Relaxed structures from a DFT study of B2H6 adsorbed on a free monolayer of MoS2, with one top S in 16 missing

They can include metastable forms and reference structures, such as a clean host or a free molecule. Learned potentials proposed many of the starting structures, and made any amorphous part.

A slab (B2H6Mo16S31), relaxed in r2SCAN+rVV10 with the first atom held:
55
Lattice="12.6927 0 0 -6.3464 10.9922 0 0 0 24" pbc="T T F"
S 1.587 0.916 5.052
S 4.767 6.426 5.05
S 7.896 6.427 5.05
S 6.332 9.18 5.003
S 4.748 0.938 5.099
S 7.914 0.938 5.099
S 11.076 0.919 5.05
S -0.015 3.681 5.076
S 3.167 3.676 5.089
S 6.332 3.679 5.099
S 9.495 3.679 5.089
S -1.603 6.433 5.075
S 1.574 6.433 5.075
S -3.195 9.203 5.051
S -0.014 9.191 5.089
S 3.166 9.203 5.05
Mo -0.015 1.82 6.607
Mo 3.152 1.84 6.644
Mo 9.509 1.842 6.642
Mo -1.606 4.597 6.632
Mo 1.576 4.597 6.632
Mo 4.751 4.607 6.642
Mo 7.911 4.611 6.643
Mo -3.215 7.364 6.606
Mo -0.014 7.353 6.632
Mo 3.185 7.364 6.605
Mo 6.332 7.402 6.566
Mo -4.821 10.067 6.571
Mo -1.612 10.097 6.642
Mo 1.585 10.097 6.643
Mo 4.792 10.069 6.569
Mo 6.332 1.852 6.659
S 1.526 0.863 8.163
S 4.734 0.929 8.208
S 7.929 0.93 8.207
S 11.134 0.867 8.16
S -0.015 3.661 8.172
S 3.154 3.685 8.196
S 6.332 3.696 8.207
S 9.508 3.687 8.196
S -1.62 6.443 8.172
S 1.591 6.443 8.172
S 4.782 6.503 8.156
S 7.879 6.509 8.162
S -3.268 9.176 8.161
S -0.014 9.176 8.196
S 3.244 9.177 8.162
H 5.903 8.488 10.067
H -5.069 9.318 10.772
H 5.85 10.4 10.758
B 6.44 9.374 10.872
B 5.543 7.902 11.19
H 6.137 6.878 11.3
H 4.359 7.955 11.29
H 6.077 8.798 11.995

A slab (B2H6Mo16S31), relaxed in r2SCAN+rVV10 with the first atom held:
55
Lattice="12.6927 0 0 -6.3464 10.9922 0 0 0 24" pbc="T T F"
S 1.587 0.916 5.052
S 4.768 6.426 5.049
S 7.896 6.427 5.049
S 6.332 9.18 5.003
S 4.75 0.936 5.1
S 7.915 0.936 5.1
S 11.076 0.917 5.051
S -0.014 3.681 5.075
S 3.168 3.677 5.088
S 6.332 3.678 5.098
S 9.496 3.677 5.088
S -1.603 6.434 5.076
S 1.574 6.434 5.076
S -3.195 9.203 5.052
S -0.015 9.191 5.091
S 3.166 9.203 5.052
Mo -0.014 1.82 6.606
Mo 3.154 1.841 6.642
Mo 9.511 1.841 6.643
Mo -1.605 4.597 6.631
Mo 1.577 4.597 6.631
Mo 4.753 4.608 6.642
Mo 7.912 4.609 6.641
Mo -3.215 7.364 6.606
Mo -0.014 7.353 6.633
Mo 3.186 7.364 6.606
Mo 6.332 7.401 6.566
Mo -4.822 10.068 6.572
Mo -1.614 10.096 6.645
Mo 1.584 10.096 6.645
Mo 4.793 10.069 6.57
Mo 6.332 1.851 6.659
S 1.528 0.868 8.16
S 4.734 0.93 8.209
S 7.93 0.93 8.209
S 11.138 0.866 8.162
S -0.014 3.662 8.171
S 3.156 3.686 8.195
S 6.332 3.696 8.207
S 9.509 3.686 8.195
S -1.621 6.442 8.172
S 1.592 6.442 8.172
S 4.785 6.504 8.159
S 7.88 6.506 8.159
S -3.274 9.175 8.165
S -0.015 9.175 8.198
S 3.244 9.175 8.164
H 5.821 8.542 10.165
H -5.623 10.076 10.633
B 6.029 9.585 10.934
H 5.03 10.226 10.996
H 6.952 7.223 11.229
B 5.957 7.87 11.289
H 4.91 7.391 11.583
H 6.181 8.917 12.054

A slab (B2H6Mo16S31), relaxed in r2SCAN+rVV10 with the first atom held:
55
Lattice="12.6927 0 0 -6.3464 10.9922 0 0 0 24" pbc="T T F"
S 1.587 0.916 5.052
S 6.331 9.178 5.003
S 4.749 0.936 5.101
S 7.914 0.936 5.102
S 11.075 0.916 5.052
S -0.015 3.679 5.076
S 3.168 3.676 5.089
S 6.331 3.676 5.101
S 9.495 3.676 5.089
S -1.604 6.431 5.076
S 1.573 6.431 5.076
S 4.768 6.425 5.052
S 7.894 6.425 5.052
S -3.196 9.2 5.052
S -0.015 9.188 5.089
S 3.166 9.2 5.052
Mo -0.015 1.818 6.607
Mo 3.152 1.84 6.644
Mo 9.511 1.84 6.644
Mo -1.606 4.595 6.632
Mo 1.576 4.595 6.632
Mo 4.751 4.607 6.644
Mo 7.912 4.607 6.644
Mo -3.215 7.361 6.607
Mo -0.015 7.351 6.633
Mo 3.185 7.361 6.607
Mo 6.331 7.4 6.57
Mo -4.823 10.066 6.57
Mo -1.613 10.093 6.643
Mo 1.583 10.093 6.643
Mo 4.792 10.066 6.57
Mo 6.331 1.85 6.662
S 1.525 0.863 8.163
S 4.731 0.925 8.206
S 7.932 0.925 8.206
S 11.137 0.863 8.163
S -0.015 3.66 8.172
S 3.154 3.684 8.197
S 6.331 3.697 8.208
S 9.509 3.684 8.197
S -1.621 6.44 8.172
S 1.591 6.44 8.172
S 4.783 6.504 8.162
S 7.879 6.504 8.162
S -3.273 9.173 8.162
S -0.015 9.173 8.198
S 3.243 9.173 8.162
H 6.328 1.499 10.645
H 4.879 2.836 11.164
H 7.779 2.833 11.164
B 5.452 1.867 11.551
B 7.205 1.866 11.551
H 4.867 0.904 11.93
H 7.787 0.901 11.929
H 6.329 2.221 12.466

A slab (B2H6Mo16S31), relaxed in r2SCAN+rVV10 with the first atom held:
55
Lattice="12.6927 0 0 -6.3464 10.9922 0 0 0 24" pbc="T T F"
S 1.587 0.916 5.052
S 6.331 9.178 5.004
S 4.749 0.937 5.101
S 7.914 0.936 5.101
S 11.076 0.916 5.053
S -0.015 3.68 5.077
S 3.169 3.677 5.091
S 6.332 3.678 5.102
S 9.494 3.677 5.091
S -1.604 6.431 5.076
S 1.575 6.431 5.076
S 4.769 6.425 5.054
S 7.894 6.425 5.054
S -3.196 9.2 5.053
S -0.014 9.19 5.09
S 3.166 9.201 5.053
Mo -0.015 1.819 6.607
Mo 3.152 1.84 6.644
Mo 9.51 1.84 6.644
Mo -1.606 4.595 6.633
Mo 1.577 4.596 6.633
Mo 4.752 4.608 6.646
Mo 7.911 4.608 6.646
Mo -0.015 7.349 6.631
Mo -3.215 7.362 6.608
Mo 3.185 7.362 6.608
Mo 6.332 7.401 6.572
Mo -4.822 10.067 6.571
Mo -1.614 10.095 6.644
Mo 1.585 10.096 6.645
Mo 4.793 10.067 6.571
Mo 6.332 1.851 6.662
S 1.525 0.863 8.163
S 4.732 0.929 8.207
S 7.931 0.929 8.209
S 11.137 0.863 8.163
S -0.015 3.66 8.173
S 3.154 3.684 8.198
S 6.332 3.694 8.211
S 9.509 3.684 8.198
S -1.62 6.441 8.173
S 1.59 6.441 8.173
S 4.783 6.505 8.164
S 7.88 6.506 8.164
S -3.272 9.174 8.164
S -0.015 9.17 8.194
S 3.243 9.174 8.164
H -0.382 10.762 10.701
H 6.428 1.71 11.118
H 1.541 10.207 11.09
B 5.911 0.744 11.581
B 0.449 10.223 11.564
H 4.817 0.779 12.045
H -0.051 9.244 12.016
H 6.727 0.195 12.456

A slab (B2H6Mo16S31), relaxed in r2SCAN+rVV10 with the first atom held:
55
Lattice="12.6927 0 0 -6.3464 10.9922 0 0 0 24" pbc="T T F"
S 1.587 0.916 5.052
S 4.766 0.905 5.045
S 7.94 0.898 5.05
S -3.142 9.136 5.044
S 11.115 0.894 5.075
S 0.002 3.643 5.063
S 3.174 3.653 5.056
S 6.347 3.658 5.051
S 9.525 3.653 5.05
S -1.582 6.395 5.059
S 1.588 6.394 5.063
S 4.754 6.399 5.071
S 7.933 6.411 5.074
S 0.014 9.142 5.054
S 3.183 9.141 5.069
S 6.341 9.139 5.111
Mo 0.003 1.818 6.623
Mo 3.181 1.82 6.606
Mo 6.351 1.82 6.601
Mo 9.517 1.823 6.606
Mo -1.583 4.564 6.615
Mo 1.586 4.561 6.618
Mo 4.758 4.566 6.615
Mo 7.938 4.563 6.606
Mo -3.155 7.318 6.616
Mo 0.002 7.311 6.616
Mo 3.165 7.306 6.628
Mo -4.7 10.065 6.582
Mo -1.57 10.066 6.605
Mo 1.593 10.06 6.614
Mo 6.308 7.305 6.659
Mo 4.742 10.041 6.651
H 7.289 8.596 7.645
H 6.195 10.186 7.874
S 1.611 0.893 8.165
S 4.771 0.907 8.158
S 7.931 0.908 8.162
S 11.075 0.927 8.18
S 0.001 3.647 8.176
S 3.176 3.643 8.169
S 6.352 3.645 8.161
S 9.519 3.651 8.166
S -1.582 6.396 8.174
S 1.578 6.39 8.177
S 4.736 6.376 8.192
S 7.938 6.366 8.181
S 0.007 9.148 8.165
S 3.153 9.137 8.186
S -3.139 9.159 8.17
B 6.221 8.999 8.296
H 5.281 8.643 9.303
H 7.162 9.249 9.341
B 6.202 8.948 10.102
H 6.518 7.94 10.651
H 5.878 9.946 10.666
